Relaxed structures from a DFT study of NH2NH adsorbed on Mo(110) precovered with 3.6 Br per nm²

They can include metastable forms and reference structures, such as a clean host or a free molecule. Learned potentials proposed many of the starting structures, and made any amorphous part.

A slab (Br4H3Mo64N2), relaxed in rev-vdW-DF2 with the first 32 atoms held:
73
Lattice="10.9074 0 0 -3.6358 10.2836 0 0 0 22.5" pbc="T T F"
Mo 0 0 6
Mo 2.727 0 6
Mo 5.454 0 6
Mo 8.181 0 6
Mo -0.909 2.571 6
Mo 1.818 2.571 6
Mo 4.545 2.571 6
Mo 7.272 2.571 6
Mo -1.818 5.142 6
Mo 0.909 5.142 6
Mo 3.636 5.142 6
Mo 6.363 5.142 6
Mo -2.727 7.713 6
Mo 0 7.713 6
Mo 2.727 7.713 6
Mo 5.454 7.713 6
Mo 0.909 1.285 8.226
Mo 3.636 1.285 8.226
Mo 6.363 1.285 8.226
Mo 9.089 1.285 8.226
Mo 0 3.856 8.226
Mo 2.727 3.856 8.226
Mo 5.454 3.856 8.226
Mo 8.181 3.856 8.226
Mo -0.909 6.427 8.226
Mo 1.818 6.427 8.226
Mo 4.545 6.427 8.226
Mo 7.272 6.427 8.226
Mo -1.818 8.998 8.226
Mo 0.909 8.998 8.226
Mo 3.636 8.998 8.226
Mo 6.363 8.998 8.226
Mo -0.894 2.568 10.419
Mo 2.742 7.699 10.429
Mo 5.444 7.705 10.448
Mo 10.9 0.002 10.472
Mo 1.814 2.571 10.46
Mo 4.528 2.574 10.47
Mo 7.263 2.581 10.482
Mo -1.812 5.142 10.481
Mo 0.91 5.136 10.461
Mo 3.657 5.133 10.48
Mo 6.378 5.147 10.464
Mo -2.733 7.732 10.455
Mo 0.005 7.712 10.47
Mo -0.924 10.273 10.451
Mo 1.817 10.277 10.463
Mo 4.55 10.278 10.464
Mo 3.695 1.245 12.646
Mo 0.816 1.319 12.612
Mo 6.31 1.315 12.62
Mo 9.043 1.295 12.625
Mo 8.245 3.799 12.586
Mo 2.737 3.901 12.634
Mo 1.848 6.396 12.633
Mo 7.228 6.413 12.635
Mo -0.97 6.499 12.609
Mo 4.485 6.5 12.59
Mo 0.904 9.032 12.579
Mo 3.691 9.007 12.637
Mo 6.4 8.956 12.62
Mo 0.075 3.825 12.654
Mo -1.744 8.949 12.652
Mo 5.432 3.811 12.769
N 3.912 3.475 14.352
Br 0.287 5.56 14.744
Br -3.024 9.913 14.749
Br 7.561 0.411 14.767
N 3.745 2.085 14.759
Br 7.082 4.758 14.757
H 3.89 4.096 15.172
H 4.549 1.761 15.315
H 2.876 1.974 15.3

A slab (Br4H3Mo64N2), relaxed in rev-vdW-DF2 with the first 32 atoms held:
73
Lattice="10.9074 0 0 -3.6358 10.2836 0 0 0 22.5" pbc="T T F"
Mo 0 0 6
Mo 2.727 0 6
Mo 5.454 0 6
Mo 8.181 0 6
Mo -0.909 2.571 6
Mo 1.818 2.571 6
Mo 4.545 2.571 6
Mo 7.272 2.571 6
Mo -1.818 5.142 6
Mo 0.909 5.142 6
Mo 3.636 5.142 6
Mo 6.363 5.142 6
Mo -2.727 7.713 6
Mo 0 7.713 6
Mo 2.727 7.713 6
Mo 5.454 7.713 6
Mo 0.909 1.285 8.226
Mo 3.636 1.285 8.226
Mo 6.363 1.285 8.226
Mo 9.089 1.285 8.226
Mo 0 3.856 8.226
Mo 2.727 3.856 8.226
Mo 5.454 3.856 8.226
Mo 8.181 3.856 8.226
Mo -0.909 6.427 8.226
Mo 1.818 6.427 8.226
Mo 4.545 6.427 8.226
Mo 7.272 6.427 8.226
Mo -1.818 8.998 8.226
Mo 0.909 8.998 8.226
Mo 3.636 8.998 8.226
Mo 6.363 8.998 8.226
Mo 2.717 7.705 10.444
Mo 7.262 10.279 10.433
Mo 2.733 0.009 10.48
Mo 5.473 0.009 10.451
Mo 8.177 0.001 10.463
Mo -0.896 2.571 10.452
Mo 1.815 2.571 10.47
Mo 4.54 2.563 10.457
Mo 7.26 2.559 10.457
Mo 3.642 5.15 10.457
Mo 6.361 5.135 10.467
Mo 9.086 5.129 10.464
Mo 0.895 5.152 10.473
Mo -2.699 7.708 10.466
Mo -0.008 7.73 10.473
Mo 5.453 7.708 10.466
Mo 3.718 1.24 12.617
Mo 9.137 1.236 12.603
Mo 0.867 1.284 12.642
Mo 6.293 1.367 12.65
Mo 0.019 3.864 12.62
Mo 2.679 3.867 12.613
Mo 5.529 3.854 12.626
Mo 8.222 3.869 12.596
Mo 1.85 6.38 12.591
Mo 7.219 6.427 12.606
Mo -1.894 9.004 12.637
Mo 0.929 8.969 12.639
Mo 3.664 8.977 12.631
Mo 6.406 8.964 12.594
Mo -0.905 6.471 12.746
Mo 4.454 6.491 12.659
N -1.083 8.004 14.332
Br 7.626 0.428 14.728
Br 2.401 2.138 14.733
Br 5.749 5.544 14.748
Br -1.253 4.605 14.798
N 0.185 8.591 14.753
H -1.673 7.797 15.148
H 0.744 7.919 15.296
H 0.018 9.438 15.316

A slab (Br4H3Mo64N2), relaxed in rev-vdW-DF2 with the first 32 atoms held:
73
Lattice="10.9074 0 0 -3.6358 10.2836 0 0 0 22.5" pbc="T T F"
Mo 0 0 6
Mo 2.727 0 6
Mo 5.454 0 6
Mo 8.181 0 6
Mo -0.909 2.571 6
Mo 1.818 2.571 6
Mo 4.545 2.571 6
Mo 7.272 2.571 6
Mo -1.818 5.142 6
Mo 0.909 5.142 6
Mo 3.636 5.142 6
Mo 6.363 5.142 6
Mo -2.727 7.713 6
Mo 0 7.713 6
Mo 2.727 7.713 6
Mo 5.454 7.713 6
Mo 0.909 1.285 8.226
Mo 3.636 1.285 8.226
Mo 6.363 1.285 8.226
Mo 9.089 1.285 8.226
Mo 0 3.856 8.226
Mo 2.727 3.856 8.226
Mo 5.454 3.856 8.226
Mo 8.181 3.856 8.226
Mo -0.909 6.427 8.226
Mo 1.818 6.427 8.226
Mo 4.545 6.427 8.226
Mo 7.272 6.427 8.226
Mo -1.818 8.998 8.226
Mo 0.909 8.998 8.226
Mo 3.636 8.998 8.226
Mo 6.363 8.998 8.226
Mo -0.895 2.572 10.45
Mo 4.531 2.567 10.447
Mo 0.893 5.123 10.436
Mo 3.631 5.151 10.447
Mo 7.257 10.281 10.438
Mo 2.728 0.004 10.476
Mo 5.479 0.002 10.463
Mo 8.177 0.02 10.463
Mo 1.816 2.565 10.462
Mo 7.271 2.572 10.482
Mo 6.357 5.138 10.464
Mo 9.088 5.131 10.463
Mo -2.72 7.722 10.453
Mo 0.011 7.707 10.472
Mo 2.731 7.704 10.477
Mo 5.441 7.73 10.469
Mo 0.869 1.304 12.629
Mo 3.699 1.251 12.631
Mo 6.287 1.32 12.607
Mo 9.128 1.253 12.644
Mo 8.257 3.823 12.615
Mo -0.057 3.914 12.62
Mo 2.716 3.859 12.593
Mo 5.436 3.913 12.623
Mo -0.833 6.425 12.621
Mo 4.588 6.459 12.638
Mo 7.23 6.451 12.613
Mo -1.894 9.042 12.621
Mo 0.88 8.998 12.625
Mo 6.419 8.966 12.586
Mo 1.841 6.391 12.65
Mo 3.583 8.96 12.749
N 3.811 7.444 14.351
Br 2.348 2.195 14.722
Br 6.962 4.734 14.735
Br 7.602 0.561 14.754
N 2.559 6.825 14.765
Br -0.644 8.133 14.756
H 4.406 7.641 15.167
H 2.746 5.98 15.322
H 1.975 7.479 15.305
